Relaxed surfaces of AgRuS2O8 (C2/m)

Miller indices refer to the conventional cell with roughly a = 8.2 Å, b = 5.2 Å, c = 7.4 Å, beta = 90.1°. A slab's termination, or an adsorbate's site, needn't be the most stable one. Unless it was free, the lattice is the bulk crystal's, which may come from another functional.

A (001) slab (4 Ag, 32 O, 4 Ru and 8 S atoms), relaxed in r2SCAN with the first 28 atoms held:
48
Lattice="-9.5695 0 0 -3.9738 -8.7074 0 0 0 21.7317" pbc="T T F"
O -9.652 -7.64 8.134
O -4.867 -7.64 8.134
O -10.961 -5.609 8.132
O -6.176 -5.609 8.132
O -7.665 -3.286 8.134
O -2.88 -3.286 8.134
O -8.974 -1.256 8.132
O -4.189 -1.256 8.132
O -11.807 -7.591 9.232
O -7.022 -7.591 9.232
O -9.82 -3.237 9.232
O -5.035 -3.237 9.232
Ru -13.51 -8.686 9.615
Ru -8.725 -8.686 9.615
Ru -11.523 -4.332 9.615
Ru -6.738 -4.332 9.615
O -8.442 -5.426 9.998
O -3.657 -5.426 9.998
O -6.455 -1.073 9.998
O -1.67 -1.073 9.998
O -9.288 -7.408 11.097
O -4.503 -7.408 11.097
O -10.596 -5.378 11.096
O -5.812 -5.378 11.096
O -7.301 -3.054 11.097
O -2.516 -3.054 11.097
O -8.609 -1.024 11.096
O -3.825 -1.024 11.096
Ag -9.541 -0.051 6.221
Ag -4.756 -0.05 6.221
O -9.643 -3.082 6.748
O -4.859 -3.082 6.749
O -11.595 -7.493 6.756
O -6.81 -7.492 6.756
S -9.082 -2.792 8.034
S -4.298 -2.792 8.034
S -11.076 -7.096 8.057
S -6.292 -7.096 8.057
S -9.172 -5.922 11.172
S -4.387 -5.922 11.172
S -7.192 -1.518 11.196
S -2.407 -1.518 11.196
O -8.653 -5.525 12.474
O -3.869 -5.525 12.474
O -6.631 -1.228 12.481
O -1.846 -1.228 12.481
Ag -6.733 -4.259 13.009
Ag -1.95 -4.261 13.008

A (001) slab with O added as an adsorbate (4 Ag, 33 O, 4 Ru and 8 S atoms, net moment 0.5 μB), relaxed in r2SCAN with the first 18 atoms held:
49
Lattice="-9.5695 0 0 -3.9738 -8.7074 0 0 0 21.7317" pbc="T T F"
Ag -9.541 -0.051 6.222
Ag -4.756 -0.05 6.222
O -9.643 -3.082 6.75
O -4.859 -3.082 6.75
O -11.595 -7.493 6.757
O -6.81 -7.492 6.757
S -9.082 -2.792 8.035
S -4.298 -2.792 8.035
O -9.652 -7.64 8.135
O -4.867 -7.64 8.135
S -11.076 -7.096 8.058
S -6.292 -7.096 8.059
O -10.961 -5.609 8.133
O -6.176 -5.609 8.133
O -7.665 -3.286 8.135
O -2.88 -3.286 8.135
O -8.974 -1.256 8.133
O -4.189 -1.256 8.133
O -11.802 -7.604 9.224
O -7.023 -7.589 9.224
O -9.823 -3.243 9.228
O -5.048 -3.236 9.227
Ru -13.51 -8.682 9.63
Ru -11.515 -4.312 9.583
Ru -6.739 -4.328 9.586
Ru -8.698 -8.677 9.668
O -8.409 -5.423 9.917
O -3.614 -5.409 9.914
O -1.665 -1.05 9.959
O -6.405 -1.038 10.197
O -10.572 -5.352 11.004
O -5.764 -5.338 11.021
O -7.397 -3.093 10.99
O -2.525 -3.05 11.021
O -9.261 -7.359 11.08
O -4.479 -7.356 11.061
S -9.134 -5.861 11.144
S -4.358 -5.864 11.119
O -8.666 -1.056 11.056
O -3.793 -1.014 11.098
S -7.273 -1.605 11.22
S -2.377 -1.529 11.169
O -3.779 -5.465 12.379
O -8.603 -5.43 12.393
O -1.781 -1.241 12.43
O -6.908 -1.425 12.616
Ag -2.031 -4.365 13.247
Ag -8.608 -2.565 13.605
O -10.179 -3.533 14.459

A (001) slab with O added as an adsorbate (4 Ag, 33 O, 4 Ru and 8 S atoms), relaxed in r2SCAN with the first 18 atoms held:
49
Lattice="-9.5695 0 0 -3.9738 -8.7074 0 0 0 21.7317" pbc="T T F"
Ag -9.541 -0.051 6.222
Ag -4.756 -0.05 6.222
O -9.643 -3.082 6.75
O -4.859 -3.082 6.75
O -11.595 -7.493 6.757
O -6.81 -7.492 6.757
S -9.082 -2.792 8.035
S -4.298 -2.792 8.035
O -9.652 -7.64 8.135
O -4.867 -7.64 8.135
S -11.076 -7.096 8.058
S -6.292 -7.096 8.059
O -10.961 -5.609 8.133
O -6.176 -5.609 8.133
O -7.665 -3.286 8.135
O -2.88 -3.286 8.135
O -8.974 -1.256 8.133
O -4.189 -1.256 8.133
O -11.806 -7.594 9.227
O -7.039 -7.571 9.229
O -9.824 -3.264 9.218
O -5.045 -3.24 9.22
Ru -13.506 -8.683 9.641
Ru -6.743 -4.325 9.603
Ru -1.995 -4.321 9.582
Ru -4.71 -0.005 9.651
O -3.683 -5.424 9.983
O -1.651 -1.075 10.014
O -6.41 -1.047 10.063
O -8.446 -5.381 10.199
O -2.565 -3.073 11.037
O -7.368 -3.048 11.01
O -4.531 -7.397 11.085
O -10.682 -5.48 11.066
O -5.845 -5.386 11.064
O -8.591 -0.988 11.109
O -3.797 -1.005 11.112
O -9.26 -7.443 11.184
S -9.298 -5.976 11.199
S -4.433 -5.899 11.16
S -7.207 -1.552 11.182
S -2.388 -1.558 11.195
O -3.898 -5.522 12.453
O -6.677 -1.328 12.52
O -1.826 -1.311 12.484
O -8.881 -5.717 12.703
Ag -2.085 -4.357 13.146
O -9.436 -4.475 13.274
Ag -7.903 -3.001 13.516

A (001) slab with O2H added as an adsorbate (4 Ag, 1 H, 34 O, 4 Ru and 8 S atoms, net moment 0.5 μB), relaxed in r2SCAN with the first 18 atoms held:
51
Lattice="-9.5695 0 0 -3.9738 -8.7074 0 0 0 21.7317" pbc="T T F"
Ag -9.541 -0.051 6.222
Ag -4.756 -0.05 6.222
O -9.643 -3.082 6.75
O -4.859 -3.082 6.75
O -11.595 -7.493 6.757
O -6.81 -7.492 6.757
S -9.082 -2.792 8.035
S -4.298 -2.792 8.035
O -9.652 -7.64 8.135
O -4.867 -7.64 8.135
S -11.076 -7.096 8.058
S -6.292 -7.096 8.059
O -10.961 -5.609 8.133
O -6.176 -5.609 8.133
O -7.665 -3.286 8.135
O -2.88 -3.286 8.135
O -8.974 -1.256 8.133
O -4.189 -1.256 8.133
O -11.809 -7.593 9.224
O -7.028 -7.592 9.223
O -9.826 -3.242 9.225
O -5.041 -3.243 9.225
Ru -13.505 -8.687 9.637
Ru -8.718 -8.691 9.637
Ru -11.527 -4.319 9.594
Ru -6.743 -4.326 9.59
O -8.434 -5.432 9.972
O -3.64 -5.424 9.971
O -6.441 -1.06 10.033
O -1.667 -1.061 10.012
O -7.366 -3.061 11.018
O -9.334 -7.39 11.064
O -4.536 -7.388 11.061
S -4.405 -5.897 11.14
O -5.805 -5.352 11.056
O -10.574 -5.323 11.095
O -2.525 -3.052 11.074
O -8.617 -1.016 11.096
O -3.831 -1.035 11.087
S -9.17 -5.907 11.156
S -7.207 -1.543 11.187
S -2.423 -1.536 11.178
O -8.591 -5.565 12.439
O -3.847 -5.546 12.431
O -6.69 -1.315 12.505
O -1.885 -1.2 12.472
Ag -2.162 -4.35 13.203
Ag -8.265 -3.44 13.208
H -0.873 -1.761 13.597
O -9.85 -2.211 14.265
O -10.529 -3.364 14.643
